Relaxed surfaces of Ni3InN (Pm-3m)

Miller indices refer to the conventional cell with roughly a = 3.8 Å. A slab's termination, or an adsorbate's site, needn't be the most stable one. Unless it was free, the lattice is the bulk crystal's, which may come from another functional.

A (100) slab with CO added as an adsorbate (CIn4N4Ni12O), relaxed in RPBE with the first 10 atoms held:
22
Lattice="3.9116 3.9116 0 -3.9116 3.9116 0 0 0 20.2074" pbc="T T F"
N -1.956 1.956 5.91
N 1.956 1.956 5.91
Ni 0 1.956 6.019
Ni -1.956 3.912 6.019
Ni 1.956 3.912 6.019
Ni 0 5.867 6.019
In 0 0 7.876
Ni -1.956 1.956 7.876
Ni 1.956 1.956 7.876
In 0 3.912 7.876
N -1.956 1.956 9.804
Ni 0.006 1.956 9.834
Ni -1.956 3.918 9.834
Ni 1.956 3.905 9.834
Ni -0.006 5.867 9.834
N 1.956 1.956 9.87
Ni -1.956 1.955 11.652
Ni 1.956 1.957 11.805
In 0.001 0 11.997
In -0.001 3.912 11.997
C 1.956 1.96 13.583
O 1.956 1.962 14.745
